Relaxed structures: Fm-3m LiI(100) on P-4m2 InGaAs2(001) [zincblende (100)]

2 cells of LiI(100) on 2 of InGaAs2(001), with [010] along [110]; the film is strained by −2.2% and −2.2% in the plane and +1.8% along its normal. The learned potential PET-MAD placed the film on the substrate, for up to three pairs of terminations. DFT then relaxed up to 6 Å on each side of the interface, with the rest of the substrate held and the rest of the film rigid, and the same atoms of each slab alone.

The interface (16 As, 8 Ga, 14 I, 8 In and 14 Li atoms), relaxed in r2SCAN+rVV10:
60
Lattice="4.1287 4.1287 0 -4.1287 4.1287 0 0 0 56" pbc="T T F"
In 0 0.005 7
As 0.001 2.473 7.25
As 0.002 5.793 7.252
Ga -2.065 2.064 8.701
Ga 2.063 2.063 8.701
As -2.076 4.127 10.098
As 2.077 4.128 10.097
In 0 0 11.695
In 0 4.129 11.695
As 0 2.064 13.297
As 0 6.193 13.297
Ga -2.064 2.064 14.66
Ga 2.064 2.064 14.66
As -2.064 4.129 16.023
As 2.064 4.129 16.023
In 0 0 17.624
In 0 4.129 17.624
As 0 2.064 19.226
As 0 6.193 19.226
Ga -2.064 2.064 20.589
Ga 2.064 2.064 20.589
As -2.064 4.129 21.952
As 2.064 4.129 21.952
In 0 0 23.553
In 0 4.129 23.553
As -0.002 2.08 25.142
As -0.002 6.178 25.142
Ga 2.062 2.064 26.524
Ga 2.062 6.192 26.524
As -2.454 4.128 27.934
As 2.449 4.128 27.937
In -0.003 4.128 28.445
Li -2.31 4.13 30.727
Li 2.29 4.13 30.74
I -0.008 2.146 30.951
I -0.008 6.112 30.951
I -2.106 4.131 33.924
I 2.085 4.131 33.923
Li -0.011 2.113 34.003
Li -0.011 6.149 34.002
I -0.012 2.068 36.961
Li -2.076 4.132 36.961
Li 2.053 4.132 36.961
I -0.012 6.197 36.961
Li -0.012 2.068 39.999
I -2.076 4.132 39.999
I 2.053 4.132 39.999
Li -0.012 6.197 39.999
I -0.012 2.068 43.036
Li -2.076 4.132 43.036
Li 2.053 4.132 43.036
I -0.012 6.197 43.036
I -2.083 4.128 45.991
I 2.046 4.128 45.991
Li -0.016 2.069 46.167
Li -0.016 6.197 46.167
Li -2.066 4.133 48.804
Li 2.063 4.133 48.804
I 0 2.065 49.103
I 0 6.193 49.103

The strained slab of Fm-3m LiI(100) alone (14 I and 14 Li atoms), relaxed in r2SCAN+rVV10:
28
Lattice="4.1287 4.1287 0 -4.1287 4.1287 0 0 0 32" pbc="T T F"
I -0.014 2.069 6.896
I -0.014 6.197 6.896
Li -2.08 4.135 7.198
Li 2.049 4.135 7.198
Li -0.014 2.072 9.837
Li -0.014 6.2 9.837
I -2.077 4.133 10.007
I 2.051 4.133 10.007
I -0.018 2.072 12.963
Li -2.082 4.137 12.963
Li 2.047 4.137 12.963
I -0.018 6.201 12.963
Li -0.018 2.072 16
I -2.082 4.137 16
I 2.047 4.137 16
Li -0.018 6.201 16
I -0.018 2.072 19.038
Li -2.082 4.137 19.038
Li 2.047 4.137 19.038
I -0.018 6.201 19.038
I -2.089 4.132 21.993
I 2.04 4.132 21.993
Li -0.022 2.073 22.169
Li -0.022 6.202 22.169
Li -2.072 4.137 24.806
Li 2.057 4.137 24.806
I -0.006 2.069 25.104
I -0.006 6.198 25.104

The interface (16 As, 8 Ga, 14 I, 8 In and 14 Li atoms), relaxed in r2SCAN+rVV10:
60
Lattice="4.1287 4.1287 0 -4.1287 4.1287 0 0 0 56" pbc="T T F"
As -2.066 3.893 7.01
As 2.061 4.356 7.008
Ga -2.064 6.188 6.977
In -0.003 4.122 8.7
In -0.003 8.253 8.697
As -0.003 2.058 10.317
As 0.005 6.189 10.318
Ga -2.064 2.064 11.671
Ga 2.064 2.064 11.671
As -2.064 4.129 13.034
As 2.064 4.129 13.034
In 0 0 14.635
In 0 4.129 14.635
As 0 2.064 16.237
As 0 6.193 16.237
Ga -2.064 2.064 17.6
Ga 2.064 2.064 17.6
As -2.064 4.129 18.963
As 2.064 4.129 18.963
In 0 0 20.564
In 0 4.129 20.564
As 0 2.064 22.166
As 0 6.193 22.166
Ga -2.064 2.064 23.529
Ga 2.064 2.064 23.529
As -2.065 4.126 24.884
As 2.064 4.132 24.884
In -0.001 0.001 26.489
In -0.001 4.129 26.489
As 0.235 2.065 28.138
As -0.238 6.194 28.137
Ga 2.063 6.192 28.485
Li 0.156 2.068 30.905
Li -0.163 6.197 30.903
I -2.067 4.058 30.967
I 2.062 4.205 30.966
I 0.024 2.07 33.968
Li -2.069 4.091 33.984
Li 2.06 4.178 33.988
I -0.032 6.199 33.968
Li -0.006 2.071 36.994
I -2.07 4.136 36.994
I 2.058 4.136 36.994
Li -0.006 6.2 36.994
I -0.006 2.071 40.031
Li -2.07 4.136 40.031
Li 2.058 4.136 40.031
I -0.006 6.2 40.031
Li -0.006 2.071 43.069
I -2.07 4.136 43.069
I 2.058 4.136 43.069
Li -0.006 6.2 43.069
I -0.013 2.067 46.024
I -0.013 6.196 46.024
Li -2.074 4.136 46.2
Li 2.054 4.136 46.2
Li 0.004 2.072 48.837
Li 0.004 6.201 48.837
I -2.059 4.133 49.135
I 2.07 4.133 49.135
